Relaxed point defects in In2GeCdN4 (I-4)

Each is one defect in a periodic cell, named by the atoms that it adds and removes. Nearby atoms may have rearranged, and its site needn't be the most stable one. Unless it was free, the lattice is the bulk crystal's, which may come from another functional.

One N vacancy (Cd8Ge8In16N31, charge +3), relaxed in r2SCAN+rVV10:
63
Lattice="-9.6413 0 0 0 -9.6413 0 -4.8206 -4.8206 9.7748" pbc="T T T"
In -4.815 -4.822 0.005
In -0.005 -4.808 0.001
Ge -2.41 -2.415 0.007
N -1.354 -8.368 1.101
N -6.155 -8.327 1.053
N -8.249 -6.109 1.091
N -3.442 -6.104 1.075
N -6.18 -3.523 1.078
N -1.363 -3.536 1.091
N -8.301 -1.299 1.063
N -3.452 -1.293 1.105
In -7.071 -9.752 2.255
Cd -9.705 -7.12 2.343
In -2.435 -9.631 2.434
Cd -4.792 -7.22 2.425
In -7.219 -4.797 2.422
In -2.414 -4.818 2.425
Cd -9.633 -2.442 2.433
Cd -4.834 -2.405 2.449
N -10.768 -10.691 3.779
N -6.036 -10.641 3.823
N -3.706 -8.603 3.796
N -10.764 -5.903 3.799
N -5.894 -5.811 3.751
N -8.513 -3.796 3.793
N -3.684 -3.764 3.775
Ge -4.831 -9.623 4.879
In -2.457 -7.219 4.875
Ge -9.643 -4.826 4.867
Ge -4.796 -4.783 4.886
In -2.446 -2.455 4.903
In -7.26 -2.442 4.889
In -7.028 -7.009 5.043
Ge -9.903 -9.864 5.137
N -3.792 -10.766 5.949
N -8.595 -10.774 6.006
N -10.7 -8.478 5.977
N -5.888 -8.517 5.976
N -8.61 -5.978 5.954
N -3.791 -5.94 5.973
N -10.671 -3.699 5.964
N -5.868 -3.684 5.962
In -4.826 -12.053 7.329
Cd -12.056 -4.824 7.331
Cd -7.209 -4.817 7.34
In -9.65 -12.117 7.383
Cd -12.106 -9.669 7.363
Cd -7.224 -9.636 7.377
In -9.626 -7.232 7.361
In -4.808 -7.219 7.357
N -13.182 -13.097 8.678
N -8.325 -13.114 8.694
N -10.916 -11.005 8.674
N -6.083 -11.01 8.692
N -13.178 -8.281 8.685
N -8.36 -8.276 8.698
N -10.92 -6.178 8.679
N -6.11 -6.194 8.688
Ge -12.057 -12.05 9.742
Ge -12.037 -7.24 9.75
Ge -7.217 -12.042 9.773
In -9.599 -4.844 9.752
In -4.831 -4.818 9.75

One N vacancy (Cd8Ge8In16N31, charge +1), relaxed in r2SCAN+rVV10:
63
Lattice="-9.6413 0 0 0 -9.6413 0 -4.8206 -4.8206 9.7748" pbc="T T T"
In -4.825 -9.649 0.026
Ge -2.38 -7.23 0.014
In -9.641 -4.826 0.013
In -4.812 -4.814 0.006
Ge -7.231 -2.383 0.014
Ge -2.407 -2.407 0.005
N -6.188 -8.347 1.081
N -1.316 -8.332 1.134
N -8.278 -6.123 1.092
N -3.44 -6.103 1.075
N -6.189 -3.529 1.078
N -1.363 -3.536 1.089
N -3.451 -1.287 1.098
N -8.261 -1.235 1.122
In -2.419 -9.627 2.427
Cd -4.802 -7.228 2.423
In -7.227 -4.815 2.421
In -2.384 -4.844 2.434
Cd -9.623 -2.424 2.424
Cd -4.85 -2.388 2.449
In -7.306 -9.508 2.492
Cd -9.486 -7.344 2.542
N -10.785 -10.704 3.783
N -6.008 -10.628 3.779
N -3.691 -8.6 3.796
N -10.719 -5.924 3.769
N -5.932 -5.853 3.768
N -8.51 -3.788 3.789
N -3.693 -3.79 3.771
In -7.223 -7.222 4.818
Ge -4.836 -9.629 4.871
In -2.431 -7.217 4.868
Ge -9.632 -4.837 4.866
Ge -4.822 -4.817 4.877
In -7.233 -2.418 4.857
In -2.44 -2.448 4.894
Ge -9.776 -9.754 4.995
N -5.898 -8.5 5.944
N -8.587 -5.986 5.944
N -8.604 -10.78 5.975
N -3.786 -10.759 5.958
N -10.692 -8.495 5.977
N -3.782 -5.945 5.966
N -10.668 -3.705 5.959
N -5.868 -3.684 5.956
In -4.823 -12.055 7.325
Cd -7.228 -9.635 7.343
In -9.628 -7.219 7.349
In -4.841 -7.221 7.324
Cd -12.054 -4.828 7.328
Cd -7.226 -4.834 7.315
In -9.637 -12.099 7.364
Cd -12.09 -9.64 7.361
N -13.173 -13.093 8.672
N -8.334 -13.121 8.71
N -10.914 -11.001 8.674
N -6.094 -11.009 8.681
N -8.354 -8.271 8.69
N -13.191 -8.245 8.699
N -10.92 -6.179 8.688
N -6.102 -6.179 8.694
In -14.457 -14.453 9.771
Ge -12.05 -12.047 9.759

One N vacancy (Cd8Ge8In16N31, charge +2, atomic moments summing to 0.6 μB), loosely relaxed in r2SCAN+rVV10:
63
Lattice="-9.6413 0 0 0 -9.6413 0 -4.8206 -4.8206 9.7748" pbc="T T T"
Ge -2.384 -7.227 0.008
In -4.812 -4.816 0.002
In -0.005 -4.818 0.011
Ge -7.224 -2.39 0.001
Ge -2.408 -2.409 0.008
In -4.81 -0.017 0.013
N -6.171 -8.332 1.063
N -1.327 -8.343 1.122
N -8.259 -6.111 1.087
N -3.44 -6.101 1.072
N -6.183 -3.524 1.075
N -1.363 -3.535 1.093
N -8.271 -1.252 1.102
N -3.451 -1.289 1.105
In -7.234 -9.569 2.411
In -2.423 -9.626 2.429
Cd -4.793 -7.223 2.42
In -7.218 -4.803 2.421
In -2.395 -4.835 2.429
Cd -9.623 -2.429 2.422
Cd -4.849 -2.39 2.446
Cd -9.559 -7.258 2.463
N -10.78 -10.703 3.783
N -6.02 -10.632 3.797
N -3.696 -8.602 3.795
N -10.737 -5.92 3.78
N -5.916 -5.838 3.757
N -8.512 -3.79 3.788
N -3.695 -3.782 3.773
Ge -4.829 -9.627 4.876
In -7.157 -7.16 4.879
In -2.444 -7.219 4.873
Ge -9.633 -4.834 4.864
Ge -4.819 -4.81 4.883
In -2.444 -2.458 4.899
In -7.244 -2.431 4.87
Ge -9.843 -9.816 5.073
N -8.594 -5.988 5.94
N -8.596 -10.783 5.995
N -3.784 -10.764 5.954
N -10.699 -8.49 5.984
N -5.892 -8.512 5.957
N -3.786 -5.944 5.971
N -10.667 -3.705 5.962
N -5.869 -3.685 5.959
In -4.825 -12.055 7.326
In -4.836 -7.22 7.332
Cd -12.056 -4.827 7.33
Cd -7.22 -4.834 7.319
In -9.639 -12.114 7.376
Cd -12.105 -9.648 7.368
Cd -7.224 -9.634 7.359
In -9.625 -7.222 7.354
N -13.177 -13.093 8.673
N -8.328 -13.124 8.707
N -10.913 -11 8.667
N -6.088 -11.008 8.685
N -13.19 -8.253 8.698
N -8.355 -8.272 8.693
N -10.919 -6.176 8.682
N -6.105 -6.185 8.693
Ge -12.049 -12.045 9.746
In -4.821 -4.815 9.762

One Cd vacancy (Cd7Ge8In16N32, charge -2), relaxed in r2SCAN+rVV10:
63
Lattice="-9.6413 0 0 0 -9.6413 0 -4.8206 -4.8206 9.7748" pbc="T T T"
Ge -7.236 -7.213 0.001
Ge -2.407 -7.248 0.003
In -4.832 -4.807 0.02
Ge -7.252 -2.414 0.011
Ge -2.39 -2.405 0.012
In -4.81 -0.013 0.019
In -9.644 -9.559 0.051
In -9.64 -4.902 0.05
N -6.179 -8.363 1.072
N -1.357 -8.306 1.082
N -8.285 -6.157 1.079
N -3.463 -6.099 1.073
N -1.358 -3.555 1.086
N -6.218 -3.542 1.113
N -8.282 -1.264 1.085
N -3.425 -1.279 1.112
In -7.302 -9.563 2.448
In -2.335 -9.57 2.433
Cd -4.822 -7.232 2.443
In -7.31 -4.894 2.432
In -2.336 -4.901 2.448
Cd -9.641 -2.411 2.443
Cd -4.819 -2.415 2.443
N -10.777 -10.693 3.809
N -5.954 -10.656 3.768
N -8.558 -8.585 3.804
N -3.673 -8.59 3.799
N -10.718 -5.88 3.805
N -5.969 -5.873 3.797
N -8.506 -3.77 3.809
N -3.683 -3.811 3.771
In -11.975 -7.228 4.841
In -7.31 -7.232 4.842
In -7.219 -12.039 4.866
Ge -9.626 -9.632 4.873
Ge -4.827 -9.62 4.868
Ge -9.661 -4.825 4.876
Ge -4.818 -4.841 4.868
In -2.423 -2.421 4.867
N -8.59 -10.781 5.977
N -3.79 -10.765 5.957
N -10.682 -8.537 6
N -5.877 -8.492 5.955
N -3.77 -5.971 5.956
N -8.601 -5.921 6.001
N -10.695 -3.679 5.979
N -5.852 -3.695 5.955
In -9.64 -12.052 7.327
In -4.821 -12.052 7.323
Cd -12.069 -9.645 7.34
Cd -7.234 -9.627 7.321
In -9.64 -7.232 7.331
In -4.821 -7.233 7.33
Cd -12.049 -4.841 7.32
Cd -7.212 -4.819 7.341
N -13.157 -13.094 8.655
N -8.375 -13.106 8.678
N -10.905 -11 8.677
N -6.124 -11.013 8.657
N -13.203 -8.288 8.704
N -8.356 -8.264 8.7
N -10.923 -6.202 8.7
N -6.076 -6.177 8.705

One Cd vacancy (Cd7Ge8In16N32, charge -1, atomic moments summing to 0.7 μB), loosely relaxed in r2SCAN+rVV10:
63
Lattice="-9.6413 0 0 0 -9.6413 0 -4.8206 -4.8206 9.7748" pbc="T T T"
In -9.614 -9.613 0.014
In -4.823 -9.647 0.024
In -4.819 -4.815 0.027
In -0.032 -4.845 0.01
Ge -7.25 -2.42 0.011
Ge -2.393 -2.398 0.013
N -1.362 -8.353 1.032
N -8.271 -6.101 1.023
N -6.192 -8.361 1.086
N -3.449 -6.102 1.086
N -6.225 -3.569 1.115
N -1.367 -3.54 1.095
N -8.275 -1.28 1.093
N -3.42 -1.253 1.115
Cd -4.82 -7.233 2.449
Cd -4.82 -2.414 2.442
In -7.303 -9.578 2.462
In -2.332 -9.577 2.467
In -7.309 -4.883 2.471
In -2.335 -4.889 2.462
Cd -9.642 -2.41 2.455
N -10.771 -10.696 3.819
N -5.949 -10.663 3.769
N -8.565 -8.58 3.795
N -3.671 -8.585 3.802
N -10.706 -5.887 3.793
N -5.97 -5.881 3.801
N -8.51 -3.766 3.82
N -3.688 -3.806 3.771
In -11.974 -7.219 4.847
In -7.311 -7.241 4.849
In -7.222 -12.032 4.877
Ge -9.627 -9.624 4.878
Ge -4.824 -9.624 4.869
Ge -9.66 -4.831 4.881
Ge -4.821 -4.837 4.868
In -2.422 -2.426 4.874
N -8.595 -10.774 5.985
N -3.786 -10.765 5.958
N -10.684 -8.532 6.003
N -5.876 -8.499 5.953
N -3.77 -5.966 5.953
N -8.601 -5.926 6.004
N -10.692 -3.685 5.985
N -5.857 -3.696 5.956
In -9.641 -12.053 7.326
In -4.821 -12.052 7.313
Cd -12.063 -9.647 7.331
Cd -7.241 -9.616 7.318
In -9.64 -7.232 7.334
In -4.822 -7.233 7.313
Cd -12.043 -4.852 7.316
Cd -7.219 -4.817 7.333
N -13.164 -13.102 8.652
N -8.371 -13.104 8.693
N -10.911 -11 8.693
N -6.118 -11.006 8.654
N -13.198 -8.285 8.694
N -8.359 -8.261 8.712
N -10.92 -6.205 8.711
N -6.083 -6.181 8.695
Ge -12.047 -12.068 9.755
Ge -7.235 -12.039 9.759

One Ge vacancy (Cd8Ge7In16N32, charge -4), relaxed in r2SCAN+rVV10:
63
Lattice="-9.6413 0 0 0 -9.6413 0 -4.8206 -4.8206 9.7748" pbc="T T T"
Ge -2.419 -7.229 0.004
In -9.639 -4.826 0.003
Ge -7.226 -2.405 0.007
In -9.64 -9.641 0.051
N -6.164 -8.358 1.042
N -1.373 -3.551 1.048
N -3.465 -1.28 1.049
N -1.394 -8.356 1.099
N -8.27 -6.103 1.055
N -3.463 -6.086 1.083
N -6.182 -3.552 1.086
N -8.249 -1.283 1.104
Cd -4.842 -7.232 2.439
In -7.228 -4.86 2.441
In -2.41 -4.789 2.442
Cd -4.792 -2.414 2.437
In -2.392 -9.683 2.488
In -7.231 -9.6 2.477
Cd -9.64 -7.271 2.488
Cd -9.642 -2.39 2.477
N -10.873 -10.827 3.706
N -8.391 -8.472 3.705
N -5.915 -10.703 3.78
N -3.714 -8.58 3.785
N -5.932 -5.855 3.803
N -10.786 -5.842 3.782
N -8.494 -3.811 3.78
N -3.705 -3.792 3.802
In -12.035 -12.031 4.871
In -7.257 -12.026 4.901
Ge -4.82 -9.639 4.881
In -12.026 -7.255 4.917
In -7.248 -7.252 4.873
Ge -9.643 -4.821 4.879
Ge -4.822 -4.819 4.884
N -3.812 -10.782 5.989
N -5.83 -8.499 5.99
N -8.583 -5.915 5.987
N -3.792 -5.929 5.972
N -10.701 -3.726 5.986
N -5.856 -3.705 5.965
N -8.479 -10.853 6.055
N -10.798 -8.428 6.056
In -4.855 -12.055 7.328
In -9.608 -12.033 7.279
Cd -12.027 -9.636 7.292
Cd -7.256 -9.641 7.296
In -9.685 -7.246 7.282
In -4.784 -7.229 7.332
Cd -12.052 -4.846 7.336
Cd -7.228 -4.798 7.333
N -13.198 -13.105 8.687
N -8.36 -13.103 8.71
N -10.922 -11.029 8.669
N -6.092 -11.011 8.715
N -13.191 -8.272 8.724
N -8.36 -8.249 8.668
N -10.92 -6.174 8.721
N -6.082 -6.177 8.688
In -9.644 -9.638 9.726
Ge -12.047 -12.058 9.758
Ge -7.233 -7.223 9.759
In -9.635 -4.821 9.767

One Ge vacancy (Cd8Ge7In16N32, charge -3, atomic moments summing to 0.7 μB), loosely relaxed in r2SCAN+rVV10:
63
Lattice="-9.6413 0 0 0 -9.6413 0 -4.8206 -4.8206 9.7748" pbc="T T T"
In -9.633 -9.634 0.039
Ge -2.419 -7.219 -0.001
In -9.638 -4.82 0.002
Ge -7.218 -2.409 0.003
N -6.151 -8.359 1.038
N -1.379 -8.342 1.089
N -8.267 -6.095 1.055
N -3.461 -6.085 1.088
N -6.181 -3.553 1.091
N -1.367 -3.537 1.077
N -8.239 -1.271 1.093
N -3.458 -1.282 1.071
In -2.443 -9.605 2.44
Cd -4.849 -7.224 2.442
In -7.221 -4.866 2.446
In -2.415 -4.797 2.448
Cd -9.563 -2.44 2.432
Cd -4.806 -2.419 2.443
In -7.208 -9.607 2.465
Cd -9.653 -7.234 2.477
N -10.981 -10.95 3.568
N -8.377 -8.442 3.652
N -5.914 -10.701 3.788
N -3.713 -8.575 3.797
N -5.927 -5.853 3.813
N -10.789 -5.834 3.796
N -8.487 -3.815 3.794
N -3.695 -3.777 3.812
In -7.249 -12.027 4.914
Ge -4.82 -9.64 4.888
In -7.253 -7.258 4.884
In -12.034 -7.237 4.931
Ge -9.64 -4.822 4.889
Ge -4.821 -4.814 4.897
In -12.068 -12.068 4.952
N -8.513 -10.846 6.02
N -3.805 -10.775 6.003
N -10.8 -8.461 6.023
N -5.835 -8.505 5.991
N -8.588 -5.925 5.992
N -3.792 -5.922 5.985
N -10.691 -3.721 6.001
N -5.853 -3.699 5.977
In -9.593 -12.025 7.296
In -4.859 -12.049 7.344
Cd -12.021 -9.627 7.314
Cd -7.281 -9.646 7.278
In -9.681 -7.28 7.268
In -4.796 -7.228 7.333
Cd -7.228 -4.807 7.333
Cd -12.046 -4.85 7.353
N -13.191 -13.097 8.689
N -8.35 -13.106 8.712
N -10.915 -11.025 8.675
N -6.102 -10.992 8.712
N -13.193 -8.264 8.723
N -8.353 -8.25 8.679
N -10.904 -6.193 8.71
N -6.083 -6.175 8.697
In -9.641 -9.635 9.735
Ge -12.042 -12.053 9.763
Ge -7.228 -7.221 9.767
In -9.632 -4.827 9.755

One In vacancy (Cd8Ge8In15N32, charge -3), loosely relaxed in r2SCAN+rVV10:
63
Lattice="-9.6413 0 0 0 -9.6413 0 -4.8206 -4.8206 9.7748" pbc="T T T"
In -4.821 -9.64 0.006
Ge -2.425 -7.219 0.036
Ge -7.217 -2.417 0.033
N -6.167 -8.32 1.083
N -1.434 -8.271 1.122
N -8.245 -6.075 1.076
N -3.497 -6.068 1.1
N -6.146 -3.57 1.099
N -1.395 -3.562 1.079
N -8.207 -1.37 1.123
N -3.476 -1.32 1.081
In -2.349 -9.644 2.349
In -7.29 -9.639 2.351
Cd -9.631 -7.278 2.356
In -7.229 -4.807 2.445
In -2.41 -4.833 2.446
Cd -9.649 -2.366 2.36
Cd -4.801 -7.248 2.461
Cd -4.839 -2.396 2.461
N -10.781 -10.695 3.797
N -5.973 -10.647 3.786
N -8.5 -8.588 3.797
N -3.665 -8.638 3.788
N -10.75 -5.874 3.791
N -5.947 -5.862 3.807
N -8.527 -3.766 3.791
N -3.692 -3.78 3.808
In -2.42 -12.051 4.907
Ge -9.641 -9.64 4.86
Ge -4.819 -9.641 4.881
In -7.219 -7.232 4.907
In -2.409 -7.242 4.863
Ge -9.64 -4.82 4.883
Ge -4.821 -4.82 4.902
In -7.228 -2.398 4.863
N -8.599 -10.766 5.957
N -3.813 -10.792 5.98
N -10.681 -8.516 5.957
N -5.825 -8.492 5.977
N -3.766 -5.958 5.969
N -8.587 -5.931 5.977
N -10.692 -3.711 5.976
N -5.873 -3.684 5.971
In -9.648 -12.052 7.32
Cd -12.065 -9.66 7.308
Cd -7.211 -9.628 7.308
In -9.628 -7.233 7.32
In -4.82 -12.115 7.415
In -4.818 -7.174 7.41
Cd -12.096 -4.829 7.41
Cd -7.18 -4.817 7.415
N -8.382 -13.071 8.689
N -13.094 -13.035 8.653
N -10.883 -10.966 8.664
N -6.132 -10.988 8.686
N -13.143 -8.296 8.682
N -8.393 -8.322 8.664
N -6.181 -6.259 8.65
N -10.893 -6.215 8.688
Ge -12.04 -12.034 9.728
Ge -7.243 -7.247 9.728
In -9.642 -9.641 9.774
In -4.82 -9.638 9.766

One In vacancy (Cd8Ge8In15N32, charge -2, atomic moments summing to 0.7 μB), loosely relaxed in r2SCAN+rVV10:
63
Lattice="-9.6413 0 0 0 -9.6413 0 -4.8206 -4.8206 9.7748" pbc="T T T"
In -4.824 -9.641 0.002
Ge -7.207 -2.429 0.015
N -6.167 -8.326 1.082
N -1.469 -8.236 1.147
N -8.252 -6.079 1.08
N -3.481 -6.084 1.099
N -6.146 -3.569 1.099
N -1.391 -3.561 1.079
N -8.188 -1.392 1.139
N -3.476 -1.312 1.082
In -2.367 -9.663 2.372
In -7.278 -9.633 2.364
Cd -9.62 -7.269 2.378
In -7.231 -4.808 2.448
In -2.41 -4.828 2.447
Cd -9.653 -2.376 2.374
Cd -4.811 -7.244 2.461
Cd -4.838 -2.396 2.465
N -10.778 -10.696 3.798
N -5.97 -10.647 3.79
N -8.499 -8.591 3.797
N -3.664 -8.627 3.784
N -10.754 -5.881 3.786
N -5.946 -5.86 3.805
N -8.527 -3.767 3.793
N -3.691 -3.781 3.804
In -2.42 -12.054 4.905
In -7.229 -12.039 4.867
Ge -9.641 -9.64 4.864
Ge -4.815 -9.639 4.882
In -7.216 -7.232 4.903
In -2.411 -7.239 4.877
Ge -9.64 -4.825 4.881
Ge -4.821 -4.818 4.899
N -8.6 -10.765 5.96
N -3.805 -10.787 5.977
N -10.68 -8.517 5.96
N -5.818 -8.483 5.979
N -3.768 -5.952 5.971
N -8.588 -5.937 5.974
N -10.7 -3.719 5.975
N -5.871 -3.683 5.967
In -9.655 -12.055 7.311
Cd -12.058 -9.662 7.311
Cd -7.211 -9.623 7.299
In -9.627 -7.236 7.319
In -4.818 -12.106 7.396
In -4.807 -7.173 7.406
Cd -12.096 -4.833 7.406
Cd -7.186 -4.816 7.39
N -6.191 -6.255 8.648
N -8.382 -13.079 8.676
N -13.097 -13.031 8.652
N -10.885 -10.979 8.673
N -6.124 -10.986 8.673
N -13.145 -8.298 8.68
N -8.383 -8.316 8.671
N -10.894 -6.214 8.685
Ge -12.039 -12.032 9.743
Ge -7.248 -7.25 9.746
Ge -7.259 -12.025 9.764
In -9.64 -9.644 9.771
In -4.819 -9.638 9.765

One interstitial N atom (Cd8Ge8In16N33, charge +1, atomic moments summing to 1.4 μB), loosely relaxed in r2SCAN+rVV10:
65
Lattice="-9.6413 0 0 0 -9.6413 0 -4.8206 -4.8206 9.7748" pbc="T T T"
In -9.643 -9.643 0.035
Ge -2.423 -7.226 0.013
In -4.819 -4.826 0.013
Ge -2.409 -2.416 0.005
N -6.129 -8.349 1.017
N -8.246 -6.048 1.02
N -1.388 -8.369 1.105
N -3.455 -6.104 1.104
N -6.176 -3.534 1.099
N -1.359 -3.534 1.091
N -8.272 -1.318 1.075
N -3.449 -1.289 1.091
In -7.046 -9.748 2.288
Cd -9.76 -7.016 2.272
Cd -4.828 -7.238 2.446
In -7.229 -4.823 2.439
In -2.42 -4.798 2.442
In -2.42 -9.663 2.467
Cd -9.644 -2.411 2.464
Cd -4.809 -2.412 2.451
N -8.082 -8.022 3.507
N -8.872 -9.059 3.566
N -10.905 -10.825 3.844
N -5.972 -10.68 3.83
N -3.707 -8.608 3.809
N -10.79 -5.862 3.821
N -5.887 -5.801 3.777
N -8.516 -3.798 3.807
N -3.69 -3.767 3.793
Ge -4.828 -9.639 4.906
In -2.438 -7.229 4.883
Ge -9.65 -4.824 4.899
Ge -4.796 -4.781 4.886
In -7.249 -2.427 4.89
Ge -9.859 -9.846 5.007
In -2.489 -2.485 4.971
In -7.027 -7.01 5.076
N -8.624 -10.803 5.998
N -3.818 -10.772 6.011
N -10.712 -8.52 5.973
N -5.854 -8.514 6.018
N -8.608 -5.937 6.011
N -3.785 -5.938 5.975
N -10.69 -3.725 6.008
N -5.866 -3.687 5.977
Cd -7.253 -9.648 7.338
In -9.637 -7.26 7.332
In -9.648 -12.1 7.365
In -4.851 -12.058 7.365
Cd -12.076 -9.668 7.354
In -4.787 -7.212 7.365
Cd -12.063 -4.846 7.367
Cd -7.202 -4.808 7.364
N -13.191 -13.104 8.701
N -8.335 -13.099 8.689
N -10.908 -11.008 8.678
N -6.118 -11.004 8.706
N -13.16 -8.274 8.677
N -8.358 -8.282 8.696
N -10.908 -6.209 8.685
N -6.092 -6.191 8.705
In -4.831 -9.606 9.739
In -9.593 -4.845 9.732
Ge -12.047 -12.047 9.751
Ge -12.033 -7.254 9.764

One interstitial N atom (Cd8Ge8In16N33, charge +3), loosely relaxed in r2SCAN+rVV10:
65
Lattice="-9.6413 0 0 0 -9.6413 0 -4.8206 -4.8206 9.7748" pbc="T T T"
Ge -2.408 -7.269 0.008
Ge -7.216 -2.442 0.022
N -3.39 -1.322 0.806
N -6.212 -8.379 1.13
N -1.364 -8.426 1.063
N -8.232 -6.178 1.117
N -3.412 -6.087 1.066
N -6.162 -3.584 1.078
N -8.303 -1.336 1.08
N -2.031 -2.978 1.377
N -2.891 -2.025 1.807
Cd -9.622 -7.269 2.443
Cd -4.832 -7.226 2.433
In -7.272 -9.664 2.456
In -7.219 -4.879 2.455
In -2.475 -4.899 2.528
Cd -9.598 -2.425 2.483
In -2.27 -9.476 2.624
Cd -5.05 -2.584 2.662
N -10.731 -10.719 3.832
N -5.995 -10.684 3.816
N -8.521 -8.619 3.817
N -3.728 -8.588 3.8
N -10.754 -5.897 3.77
N -5.955 -5.909 3.819
N -8.52 -3.82 3.767
N -3.717 -3.838 3.86
Ge -9.623 -9.664 4.911
Ge -4.828 -9.671 4.879
In -7.238 -7.266 4.9
In -2.414 -7.227 4.892
Ge -4.845 -4.879 4.921
Ge -9.648 -4.842 4.872
In -7.273 -2.445 4.897
In -2.415 -2.438 4.884
N -10.723 -8.545 5.948
N -8.609 -10.813 5.982
N -3.783 -10.796 5.962
N -5.856 -8.549 5.959
N -8.614 -5.97 5.956
N -3.748 -5.966 5.98
N -10.684 -3.722 5.959
N -5.89 -3.717 5.961
Cd -7.174 -9.754 7.247
In -4.735 -7.312 7.249
In -9.651 -12.083 7.319
In -4.805 -12.124 7.282
Cd -12.02 -9.705 7.292
In -9.713 -7.235 7.254
Cd -12.041 -4.837 7.322
Cd -7.278 -4.8 7.274
N -8.398 -8.382 8.51
N -6.018 -6.2 8.523
N -13.179 -13.126 8.684
N -8.366 -13.127 8.709
N -10.922 -11.05 8.692
N -6.084 -11.049 8.699
N -13.175 -8.311 8.709
N -10.909 -6.227 8.707
Ge -7.245 -7.254 9.306
In -14.236 -9.876 9.591
In -9.761 -14.386 9.727
In -14.447 -4.861 9.748
Ge -12.035 -12.107 9.768
In -9.639 -9.68 9.752

One interstitial N atom (Cd8Ge8In16N33, charge -1), loosely relaxed in r2SCAN+rVV10:
65
Lattice="-9.6413 0 0 0 -9.6413 0 -4.8206 -4.8206 9.7748" pbc="T T T"
Ge -2.433 -7.216 0.009
In -4.819 -4.822 0.014
Ge -7.2 -2.429 0.002
Ge -2.396 -2.405 0.018
In -9.622 -9.629 0.092
N -6.097 -8.352 0.965
N -8.237 -6.035 0.981
N -1.404 -8.34 1.09
N -3.462 -6.096 1.109
N -6.172 -3.546 1.112
N -1.345 -3.525 1.103
N -8.223 -1.305 1.081
N -3.421 -1.272 1.108
Cd -9.705 -7.058 2.318
In -7.11 -9.629 2.363
Cd -4.816 -2.386 2.45
In -2.343 -9.655 2.5
Cd -4.842 -7.257 2.454
In -7.236 -4.862 2.451
In -2.411 -4.798 2.45
Cd -9.62 -2.364 2.483
N -9.088 -9.117 3.398
N -8.066 -8.064 3.436
N -5.957 -10.668 3.825
N -3.688 -8.609 3.816
N -10.79 -5.852 3.829
N -5.907 -5.838 3.802
N -8.514 -3.8 3.811
N -3.723 -3.787 3.785
N -10.962 -10.903 3.887
In -7.249 -12.045 4.876
Ge -9.823 -9.819 4.911
Ge -4.825 -9.634 4.912
In -12.05 -7.239 4.896
Ge -9.643 -4.828 4.912
Ge -4.817 -4.811 4.888
In -7.141 -7.13 4.998
In -2.528 -2.525 5.002
N -8.624 -10.791 5.989
N -3.832 -10.777 6.03
N -10.702 -8.543 5.988
N -5.832 -8.507 6.036
N -8.606 -5.916 6.043
N -3.769 -5.932 5.979
N -10.697 -3.738 6.023
N -5.866 -3.681 5.969
In -9.64 -12.083 7.34
Cd -12.08 -9.653 7.346
Cd -7.257 -9.639 7.321
In -9.633 -7.268 7.324
In -4.866 -12.061 7.379
In -4.794 -7.195 7.362
Cd -12.057 -4.857 7.394
Cd -7.188 -4.814 7.36
N -13.191 -13.099 8.703
N -8.326 -13.084 8.67
N -10.898 -10.992 8.655
N -6.13 -10.986 8.706
N -13.159 -8.257 8.677
N -8.347 -8.274 8.706
N -10.882 -6.219 8.693
N -6.075 -6.173 8.73
Ge -12.024 -12.039 9.739
In -4.823 -9.599 9.741
In -9.57 -4.844 9.731

One interstitial N atom (Cd8Ge8In16N33, charge -3), loosely relaxed in r2SCAN+rVV10:
65
Lattice="-9.6413 0 0 0 -9.6413 0 -4.8206 -4.8206 9.7748" pbc="T T T"
In -4.816 -4.822 0.26
N -3.271 -6.244 0.988
N -6.358 -3.395 1
N -6.173 -8.357 1.062
N -1.282 -8.436 1.071
N -8.246 -6.094 1.06
N -1.387 -3.549 1.054
N -3.458 -1.285 1.058
N -8.354 -1.208 1.074
In -2.412 -9.654 2.419
In -7.221 -9.633 2.422
Cd -9.632 -7.196 2.421
Cd -9.64 -2.457 2.42
Cd -4.864 -7.145 2.483
In -7.082 -4.888 2.48
N -4.825 -4.824 2.526
In -2.549 -4.77 2.465
Cd -4.769 -2.496 2.477
N -10.725 -10.658 3.762
N -5.935 -10.684 3.776
N -8.546 -8.628 3.769
N -3.7 -8.604 3.77
N -10.777 -5.84 3.767
N -8.496 -3.808 3.773
N -6.213 -6.091 4.104
N -3.411 -3.57 4.084
Ge -4.818 -4.827 4.589
In -2.391 -7.236 4.842
In -7.243 -2.409 4.849
Ge -9.639 -9.643 4.875
Ge -4.818 -9.643 4.885
Ge -9.642 -4.822 4.879
In -11.885 -11.894 5.048
In -7.396 -7.392 5.065
N -3.791 -5.947 5.837
N -5.833 -3.701 5.835
N -8.589 -10.757 5.972
N -3.721 -10.649 6.027
N -5.906 -8.643 6.039
N -10.693 -8.53 5.971
N -8.736 -5.989 6.045
N -10.557 -3.651 6.038
In -4.773 -12.082 7.187
In -4.855 -7.202 7.188
Cd -12.075 -4.804 7.169
Cd -7.199 -4.847 7.159
In -9.557 -12.028 7.413
Cd -7.261 -9.704 7.447
Cd -12.023 -9.589 7.445
In -9.729 -7.257 7.415
N -8.261 -13.186 8.63
N -13.15 -13.093 8.61
N -5.992 -11.088 8.618
N -13.272 -8.193 8.627
N -6.119 -6.193 8.607
N -11.009 -6.097 8.644
N -10.87 -10.988 8.738
N -8.406 -8.296 8.733
Ge -12.048 -12.058 9.745
Ge -7.111 -12.143 9.714
Ge -7.227 -7.224 9.739
Ge -12.159 -7.136 9.724
In -9.634 -4.818 9.738
In -4.816 -4.822 9.677
In -4.815 -9.643 9.752
